Relaxed crystal structures

Lu5Sc5Ir8Si20 (Amm2), relaxed in r2SCAN:
{"group": "Amm2", "cell": {"a": 4.138, "b": 17.565, "c": 17.557}, "sites": [["Lu", "2a", 0, 0, 0], ["Lu", "2a", 0, 0, 0.2108], ["Lu", "2a", 0, 0, 0.5589], ["Lu", "4d", 0, 0.1749, 0.884], ["Sc", "2a", 0, 0, 0.7681], ["Sc", "4d", 0, 0.1169, 0.3846], ["Sc", "4e", 0.5, 0.25, 0.1346], ["Ir", "4e", 0.5, 0.1176, 0.2474], ["Ir", "4e", 0.5, 0.1175, 0.5218], ["Ir", "4e", 0.5, 0.1375, 0.7664], ["Ir", "4e", 0.5, 0.1379, 0.0024], ["Si", "2b", 0.5, 0, 0.3191], ["Si", "2b", 0.5, 0, 0.4503], ["Si", "4d", 0, 0.1723, 0.2085], ["Si", "4d", 0, 0.1721, 0.5606], ["Si", "4d", 0, 0.1779, 0.0561], ["Si", "4d", 0, 0.1761, 0.7121], ["Si", "4e", 0.5, 0.0661, 0.8838], ["Si", "4e", 0.5, 0.0672, 0.1165], ["Si", "4e", 0.5, 0.067, 0.6531], ["Si", "4e", 0.5, 0.2312, 0.3173], ["Si", "4e", 0.5, 0.231, 0.4515]]}

IrTa8Si16N32 (Amm2), relaxed in r2SCAN:
{"group": "Amm2", "cell": {"a": 10.642, "b": 11.806, "c": 10.229}, "sites": [["Ir", "2b", 0.5, 0, 0.0024], ["Ta", "2a", 0, 0, -0.0026], ["Ta", "2a", 0, 0, 0.5003], ["Ta", "4d", 0, 0.25, 0.0008], ["Ta", "4d", 0, 0.1248, 0.251], ["Ta", "4d", 0, 0.1233, 0.7518], ["N", "4c", 0.1175, 0, 0.1662], ["N", "4c", 0.119, 0, 0.6665], ["N", "8f", 0.1188, 0.249, 0.1663], ["N", "8f", 0.1183, 0.1249, 0.4167], ["N", "8f", 0.1186, 0.1262, 0.9173], ["Si", "4c", 0.2784, 0, 0.1692], ["Si", "4c", 0.2812, 0, 0.6649], ["Si", "8f", 0.2808, 0.2509, 0.1672], ["Si", "8f", 0.2807, 0.1249, 0.4168], ["Si", "8f", 0.2792, 0.1268, 0.9155], ["N", "4c", 0.327, 0, 0.8346], ["N", "4c", 0.3261, 0, 0.3341], ["N", "8f", 0.3269, 0.2506, 0.833], ["N", "8f", 0.3276, 0.1235, 0.0825], ["N", "8f", 0.3274, 0.1252, 0.5832]]}

TaSi2N4 (P-6m2), relaxed in r2SCAN:
{"group": "P-6m2", "cell": {"a": 2.95, "c": 10.887}, "sites": [["Ta", "1a", 0, 0, 0], ["N", "2h", "1/3", "2/3", 0.1153], ["Si", "2h", "1/3", "2/3", 0.2749], ["N", "2i", "2/3", "1/3", 0.3189]]}

LiW8Si16N32 (Cm), relaxed in r2SCAN:
{"group": "Cm", "cell": {"a": 10.053, "b": 11.608, "c": 10.757, "beta": 98.97}, "sites": [["Li", "2a", 0.4195, 0, 0.5202], ["W", "2a", -0.0001, 0, -0.0007], ["W", "2a", 0.5, 0, 0.0007], ["W", "4b", 0, 0.2498, 0], ["W", "4b", 0.2491, 0.1253, -0.001], ["W", "4b", 0.7501, 0.1251, 0.0003], ["N", "2a", 0.1867, 0, 0.116], ["N", "2a", 0.6862, 0, 0.1175], ["N", "4b", 0.186, 0.2499, 0.117], ["N", "4b", 0.4351, 0.1246, 0.1168], ["N", "4b", 0.9364, 0.1249, 0.1174], ["N", "2a", 0.1474, 0, -0.1191], ["N", "2a", 0.647, 0, -0.1158], ["N", "4b", 0.146, 0.2511, -0.1185], ["N", "4b", 0.3973, 0.1248, -0.1164], ["N", "4b", 0.897, 0.1251, -0.1175], ["Si", "2a", 0.2111, 0, 0.2775], ["Si", "2a", 0.7135, 0, 0.2802], ["Si", "4b", 0.2133, 0.25, 0.2799], ["Si", "4b", 0.4637, 0.1264, 0.2781], ["Si", "4b", 0.9631, 0.1247, 0.2805], ["Si", "2a", 0.1195, 0, -0.2822], ["Si", "2a", 0.6226, 0, -0.2762], ["Si", "4b", 0.1193, 0.2502, -0.2815], ["Si", "4b", 0.369, 0.1265, -0.2768], ["Si", "4b", 0.8701, 0.1248, -0.2805], ["N", "2a", 0.8877, 0, 0.3276], ["N", "2a", 0.3882, 0, 0.3303], ["N", "4b", 0.8879, 0.2502, 0.3274], ["N", "4b", 0.1381, 0.1247, 0.3271], ["N", "4b", 0.6373, 0.125, 0.3272], ["N", "2a", 0.7785, 0, -0.3272], ["N", "2a", 0.2809, 0, -0.3307], ["N", "4b", 0.7784, 0.2498, -0.3277], ["N", "4b", 0.0285, 0.1253, -0.3287], ["N", "4b", 0.5265, 0.1227, -0.3303]]}

Zr6CuSi8S4 (Cmcm), relaxed in r2SCAN:
{"group": "Cmcm", "cell": {"a": 3.597, "b": 98.298, "c": 3.596}, "sites": [["Zr", "4c", 0, 0.0164, 0.25], ["Zr", "4c", 0, 0.4394, 0.25], ["Zr", "4c", 0, 0.0983, 0.25], ["Zr", "4c", 0, 0.3574, 0.25], ["Zr", "4c", 0, 0.1802, 0.25], ["Zr", "4c", 0, 0.2754, 0.25], ["Cu", "4c", 0, 0.75, 0.25], ["Si", "4c", 0, 0.4923, 0.25], ["Si", "4c", 0, 0.5384, 0.25], ["Si", "4c", 0, 0.9615, 0.25], ["Si", "4c", 0, 0.6204, 0.25], ["Si", "4c", 0, 0.8795, 0.25], ["Si", "4c", 0, 0.7026, 0.25], ["Si", "4c", 0, 0.7974, 0.25], ["Si", "4c", 0, 0.2343, 0.25], ["S", "4c", 0, 0.0694, 0.25], ["S", "4c", 0, 0.4105, 0.25], ["S", "4c", 0, 0.1514, 0.25], ["S", "4c", 0, 0.3286, 0.25]]}

Ta7Si5As6S (P-4m2), relaxed in LDA:
{"group": "P-4m2", "cell": {"a": 3.443, "c": 50.094}, "sites": [["S", "2g", 0, 0.5, 0.9821], ["Ta", "2g", 0, 0.5, 0.0355], ["Si", "2e", 0, 0, 0.0753], ["Si", "2f", 0.5, 0.5, 0.0753], ["Ta", "2g", 0, 0.5, 0.8853], ["As", "2g", 0, 0.5, 0.1359], ["As", "2g", 0, 0.5, 0.83], ["Ta", "2g", 0, 0.5, 0.1911], ["Si", "2e", 0, 0, 0.2309], ["Si", "2f", 0.5, 0.5, 0.2309], ["Ta", "2g", 0, 0.5, 0.7294], ["As", "2g", 0, 0.5, 0.2899], ["Ta", "2e", 0, 0, 0.3282], ["As", "2f", 0.5, 0.5, 0.3468], ["Ta", "2g", 0, 0.5, 0.385], ["As", "2g", 0, 0.5, 0.595], ["As", "2g", 0, 0.5, 0.4392], ["Ta", "2g", 0, 0.5, 0.5397], ["Si", "1c", 0.5, 0.5, 0.5], ["Si", "1d", 0, 0, 0.5]]}

Ta7Si5As6Se (P-4m2), relaxed in r2SCAN:
{"group": "P-4m2", "cell": {"a": 3.494, "c": 51.032}, "sites": [["As", "2g", 0, 0.5, 0.9824], ["Ta", "2g", 0, 0.5, 0.0381], ["Si", "2e", 0, 0, 0.0773], ["Si", "2f", 0.5, 0.5, 0.0773], ["Ta", "2g", 0, 0.5, 0.8834], ["As", "2g", 0, 0.5, 0.1372], ["As", "2g", 0, 0.5, 0.8283], ["Ta", "2g", 0, 0.5, 0.1926], ["Si", "2e", 0, 0, 0.2316], ["Si", "2f", 0.5, 0.5, 0.2316], ["Ta", "2g", 0, 0.5, 0.7294], ["Se", "2g", 0, 0.5, 0.2909], ["Ta", "2e", 0, 0, 0.3296], ["As", "2f", 0.5, 0.5, 0.3482], ["Ta", "2g", 0, 0.5, 0.3862], ["As", "2g", 0, 0.5, 0.594], ["As", "2g", 0, 0.5, 0.4398], ["Ta", "2g", 0, 0.5, 0.5394], ["Si", "1c", 0.5, 0.5, 0.5], ["Si", "1d", 0, 0, 0.5]]}

Sc3Zr4CuSi5AsS5 (Cmcm), relaxed in r2SCAN:
{"group": "Cmcm", "cell": {"a": 3.616, "b": 101.528, "c": 3.613}, "sites": [["Zr", "4c", 0, 0.0158, 0.25], ["Zr", "4c", 0, 0.4421, 0.25], ["Zr", "4c", 0, 0.3191, 0.25], ["Zr", "4c", 0, 0.223, 0.25], ["Sc", "4c", 0, 0.0939, 0.25], ["Sc", "4c", 0, 0.3805, 0.25], ["Sc", "4c", 0, 0.145, 0.25], ["Cu", "4c", 0, 0.75, 0.25], ["Si", "4c", 0, 0.4925, 0.25], ["Si", "4c", 0, 0.5371, 0.25], ["Si", "4c", 0, 0.9629, 0.25], ["Si", "4c", 0, 0.7018, 0.25], ["Si", "4c", 0, 0.7982, 0.25], ["As", "4c", 0, 0.267, 0.25], ["S", "4c", 0, 0.0679, 0.25], ["S", "4c", 0, 0.4066, 0.25], ["S", "4c", 0, 0.1195, 0.25], ["S", "4c", 0, 0.3545, 0.25], ["S", "4c", 0, 0.171, 0.25]]}

ScZr5Cu2Ga2Si7S2 (Pmmn), relaxed in LDA:
{"group": "Pmmn", "origin": 2, "cell": {"a": 3.628, "b": 3.637, "c": 45.832}, "sites": [["Sc", "2a", 0.25, 0.25, 0.0258], ["S", "2a", 0.25, 0.25, 0.9694], ["S", "2a", 0.25, 0.25, 0.0812], ["Zr", "2a", 0.25, 0.25, 0.903], ["Ga", "2b", 0.25, 0.75, 0.1447], ["Si", "2b", 0.25, 0.75, 0.855], ["Zr", "2a", 0.25, 0.25, 0.1925], ["Si", "2a", 0.25, 0.25, 0.792], ["Si", "2b", 0.25, 0.75, 0.2428], ["Zr", "2b", 0.25, 0.75, 0.7431], ["Si", "2a", 0.25, 0.25, 0.3047], ["Ga", "2a", 0.25, 0.25, 0.6954], ["Zr", "2b", 0.25, 0.75, 0.3518], ["Si", "2b", 0.25, 0.75, 0.6315], ["Cu", "2a", 0.25, 0.25, 0.4022], ["Cu", "2a", 0.25, 0.25, 0.5977], ["Si", "2b", 0.25, 0.75, 0.435], ["Zr", "2b", 0.25, 0.75, 0.546], ["Si", "2a", 0.25, 0.25, 0.5]]}

ScZr17Cu6Ga2Si28S3 (Amm2), relaxed in LDA:
{"group": "Amm2", "cell": {"a": 3.634, "b": 3.647, "c": 135.495}, "sites": [["Sc", "2a", 0, 0, 0], ["S", "2b", 0.5, 0, 0.5011], ["S", "2a", 0, 0, 0.0185], ["Zr", "2b", 0.5, 0, 0.5241], ["Si", "2b", 0.5, 0, 0.0398], ["Si", "2a", 0, 0, 0.5398], ["Zr", "2a", 0, 0, 0.0552], ["Si", "2b", 0.5, 0, 0.5613], ["Cu", "2b", 0.5, 0, 0.0726], ["Cu", "2a", 0, 0, 0.5727], ["Si", "2a", 0, 0, 0.0828], ["Zr", "2b", 0.5, 0, 0.5912], ["Si", "2a", 0, 0, 0.0997], ["Cu", "2b", 0.5, 0, 0.1098], ["Cu", "2a", 0, 0, 0.6098], ["Si", "2b", 0.5, 0, 0.6212], ["Zr", "2a", 0, 0, 0.1271], ["Si", "2b", 0.5, 0, 0.1426], ["Si", "2a", 0, 0, 0.6426], ["Zr", "2b", 0.5, 0, 0.6582], ["Si", "2a", 0, 0, 0.1638], ["Si", "2b", 0.5, 0, 0.1755], ["Zr", "2a", 0, 0, 0.6802], ["Ga", "2a", 0, 0, 0.1963], ["Si", "2b", 0.5, 0, 0.6962], ["Zr", "2b", 0.5, 0, 0.2123], ["Si", "2a", 0, 0, 0.7173], ["Si", "2b", 0.5, 0, 0.7288], ["Zr", "2a", 0, 0, 0.2339], ["Zr", "2b", 0.5, 0, 0.7491], ["Si", "2a", 0, 0, 0.2542], ["Si", "2b", 0.5, 0, 0.2657], ["Zr", "2a", 0, 0, 0.7707], ["Si", "2a", 0, 0, 0.2868], ["Ga", "2b", 0.5, 0, 0.7867], ["Zr", "2b", 0.5, 0, 0.3028], ["Si", "2a", 0, 0, 0.8074], ["Si", "2b", 0.5, 0, 0.8191], ["Zr", "2a", 0, 0, 0.3248], ["Si", "2b", 0.5, 0, 0.3404], ["Si", "2a", 0, 0, 0.8404], ["Zr", "2b", 0.5, 0, 0.856], ["Si", "2a", 0, 0, 0.3615], ["Si", "2b", 0.5, 0, 0.3731], ["Zr", "2a", 0, 0, 0.8783], ["Si", "2a", 0, 0, 0.394], ["Si", "2b", 0.5, 0, 0.894], ["Zr", "2b", 0.5, 0, 0.4093], ["Si", "2a", 0, 0, 0.9158], ["Cu", "2a", 0, 0, 0.4268], ["Cu", "2b", 0.5, 0, 0.9268], ["Si", "2b", 0.5, 0, 0.4378], ["Zr", "2a", 0, 0, 0.9443], ["Si", "2a", 0, 0, 0.4596], ["Si", "2b", 0.5, 0, 0.9597], ["Zr", "2b", 0.5, 0, 0.4752], ["S", "2a", 0, 0, 0.9815]]}

Sc2Zr17Cu6Ga3Si25S4 (Amm2), relaxed in LDA:
{"group": "Amm2", "cell": {"a": 3.654, "b": 3.643, "c": 135.593}, "sites": [["Sc", "2a", 0, 0, 0.0086], ["S", "2b", 0.5, 0, 0.5104], ["S", "2a", 0, 0, 0.0274], ["Zr", "2b", 0.5, 0, 0.5332], ["Si", "2b", 0.5, 0, 0.0488], ["Si", "2a", 0, 0, 0.5489], ["Zr", "2a", 0, 0, 0.0643], ["Si", "2b", 0.5, 0, 0.5703], ["Cu", "2b", 0.5, 0, 0.0816], ["Cu", "2a", 0, 0, 0.5816], ["Si", "2a", 0, 0, 0.0917], ["Zr", "2b", 0.5, 0, 0.6002], ["Si", "2a", 0, 0, 0.1086], ["Cu", "2b", 0.5, 0, 0.1187], ["Cu", "2a", 0, 0, 0.6187], ["Si", "2b", 0.5, 0, 0.6301], ["Zr", "2a", 0, 0, 0.136], ["Si", "2b", 0.5, 0, 0.1514], ["Si", "2a", 0, 0, 0.6514], ["Zr", "2b", 0.5, 0, 0.667], ["Si", "2a", 0, 0, 0.1725], ["Si", "2a", 0, 0, 0.6843], ["Zr", "2b", 0.5, 0, 0.1889], ["Ga", "2a", 0, 0, 0.205], ["Si", "2b", 0.5, 0, 0.7049], ["Zr", "2a", 0, 0, 0.7209], ["Si", "2b", 0.5, 0, 0.2261], ["Si", "2b", 0.5, 0, 0.7376], ["Zr", "2a", 0, 0, 0.2425], ["Zr", "2b", 0.5, 0, 0.7578], ["Si", "2a", 0, 0, 0.2629], ["Si", "2a", 0, 0, 0.7748], ["Zr", "2b", 0.5, 0, 0.2789], ["Ga", "2a", 0, 0, 0.2956], ["Ga", "2b", 0.5, 0, 0.7953], ["Zr", "2a", 0, 0, 0.812], ["Si", "2b", 0.5, 0, 0.316], ["Si", "2b", 0.5, 0, 0.828], ["Zr", "2a", 0, 0, 0.3331], ["Zr", "2b", 0.5, 0, 0.8483], ["Si", "2a", 0, 0, 0.3532], ["Si", "2a", 0, 0, 0.8645], ["Zr", "2b", 0.5, 0, 0.3702], ["Si", "2a", 0, 0, 0.3858], ["Si", "2b", 0.5, 0, 0.8858], ["Zr", "2a", 0, 0, 0.9012], ["Si", "2b", 0.5, 0, 0.4075], ["Cu", "2a", 0, 0, 0.4185], ["Cu", "2b", 0.5, 0, 0.9185], ["Si", "2a", 0, 0, 0.9295], ["Zr", "2b", 0.5, 0, 0.4359], ["Si", "2a", 0, 0, 0.4512], ["Si", "2b", 0.5, 0, 0.9513], ["Zr", "2a", 0, 0, 0.967], ["S", "2b", 0.5, 0, 0.4726], ["S", "2a", 0, 0, 0.9896], ["Sc", "2b", 0.5, 0, 0.4914]]}

Sc2Zr17Cu6Ga3Si25S4 (Amm2), relaxed in r2SCAN:
{"group": "Amm2", "cell": {"a": 3.701, "b": 3.685, "c": 139.359}, "sites": [["Sc", "2a", 0, 0, 0.0094], ["S", "2b", 0.5, 0, 0.5096], ["S", "2a", 0, 0, 0.0281], ["Zr", "2b", 0.5, 0, 0.5351], ["Si", "2b", 0.5, 0, 0.0502], ["Si", "2a", 0, 0, 0.5502], ["Zr", "2a", 0, 0, 0.0655], ["Si", "2b", 0.5, 0, 0.5718], ["Cu", "2b", 0.5, 0, 0.0828], ["Cu", "2a", 0, 0, 0.5828], ["Si", "2a", 0, 0, 0.0928], ["Zr", "2b", 0.5, 0, 0.6011], ["Si", "2a", 0, 0, 0.1094], ["Cu", "2b", 0.5, 0, 0.1194], ["Cu", "2a", 0, 0, 0.6194], ["Si", "2b", 0.5, 0, 0.6305], ["Zr", "2a", 0, 0, 0.1367], ["Si", "2b", 0.5, 0, 0.1519], ["Si", "2a", 0, 0, 0.652], ["Zr", "2b", 0.5, 0, 0.6674], ["Si", "2a", 0, 0, 0.1732], ["Si", "2a", 0, 0, 0.6844], ["Zr", "2b", 0.5, 0, 0.1893], ["Ga", "2a", 0, 0, 0.2053], ["Si", "2b", 0.5, 0, 0.7053], ["Zr", "2a", 0, 0, 0.7212], ["Si", "2b", 0.5, 0, 0.2265], ["Si", "2b", 0.5, 0, 0.7376], ["Zr", "2a", 0, 0, 0.2426], ["Zr", "2b", 0.5, 0, 0.7577], ["Si", "2a", 0, 0, 0.2628], ["Si", "2a", 0, 0, 0.7743], ["Zr", "2b", 0.5, 0, 0.2786], ["Ga", "2a", 0, 0, 0.2953], ["Ga", "2b", 0.5, 0, 0.7949], ["Zr", "2a", 0, 0, 0.8116], ["Si", "2b", 0.5, 0, 0.3158], ["Si", "2b", 0.5, 0, 0.8274], ["Zr", "2a", 0, 0, 0.3325], ["Zr", "2b", 0.5, 0, 0.8475], ["Si", "2a", 0, 0, 0.3524], ["Si", "2a", 0, 0, 0.8634], ["Zr", "2b", 0.5, 0, 0.3693], ["Si", "2a", 0, 0, 0.3848], ["Si", "2b", 0.5, 0, 0.8847], ["Zr", "2a", 0, 0, 0.9], ["Si", "2b", 0.5, 0, 0.4065], ["Cu", "2a", 0, 0, 0.4173], ["Cu", "2b", 0.5, 0, 0.9173], ["Si", "2a", 0, 0, 0.9281], ["Zr", "2b", 0.5, 0, 0.4346], ["Si", "2a", 0, 0, 0.4499], ["Si", "2b", 0.5, 0, 0.9499], ["Zr", "2a", 0, 0, 0.9651], ["S", "2b", 0.5, 0, 0.472], ["S", "2a", 0, 0, 0.9906], ["Sc", "2b", 0.5, 0, 0.4907]]}
